Computed properties of Na2Li2PtO4 (Cm)

Na2Li2PtO4 was modelled from Li4IrO4 (I4/m; itself a constructed crystal) by replacing Ir by Pt, then replacing 50% of the Li by Na in an ordered pattern.

How was it computed?
r2SCAN: meta-GGA DFT (our DFT code), gave the structure
MACE-MPA-0: machine-learned potential, relaxed for itself
r2SCAN+rVV10: meta-GGA DFT (our DFT code), relaxed for itself

Computing times, on virtual CPUs of a shared AMD EPYC server
Method | k-points | One run
r2SCAN (our DFT code) | 9×9×9 | 2.8 min on 1 CPU
r2SCAN (VASP) | 9×9×9 | not given
OFR2 (VASP) | 9×9×9 | not given
r2SCAN+rVV10 (our DFT code) | 9×9×9 | 92 s on 1 CPU
HSE06 (our DFT code) | 9×9×9 | 2.6 min on 8 CPUs
MACE-MPA-0 | n/a | under 1 s on 1 CPU
One run is the wall time to compute the 9-atom cell from scratch, at fixed geometry with those k-points, plus any analysis of its bands, orbitals and charges, which differs between methods.

A machine-learned potential finds that this structure, once disturbed, distorts and gains at least 9 meV per atom. The density of states is a broadened average over interpolated bands, and can be 20% or more from the value at the Fermi level itself. A review of the runs doubts the band gap and density of states, as a missing or small moment may come from starting with too little spin, or none.

Where are the atoms?
The crystal is monoclinic (Cm). Its primitive cell in fractional coordinates:
a, b, c = 5.405, 5.405, 5.392 Å; α, β, γ = 98.58°, 100.34°, 132.23°
Li 0.187 0.3566 0.5435
Li 0.3722 0.825 0.1971
Na 0.8151 0.5912 0.4063
Na 0.5936 0.1922 0.7859
O 0.102 0.7533 0.8552
O 0.9223 0.271 0.1933
O 0.2698 0.0925 0.3623
O 0.7391 0.9118 0.6509
Pt 0.9989 0.0065 0.0054

What does the calculation predict?
Formation energy (eV/atom): r2SCAN gives −1.367, MACE-MPA-0 gives −1.395, r2SCAN+rVV10 gives −1.383
Volume per atom (Å³): r2SCAN gives 11.84, MACE-MPA-0 gives 12.72, r2SCAN+rVV10 gives 11.60
Density of states within 0.4 eV of E_F (states/eV per atom): r2SCAN gives 0.72, r2SCAN+rVV10 gives 0.70

It has no band gap in r2SCAN, and the states at the Fermi level are mainly O p and Pt d.

What is known of its stability?
At 0 K, MACE-MPA-0 finds it unstable, with imaginary vibration at the zone centre (down to 60i cm⁻¹).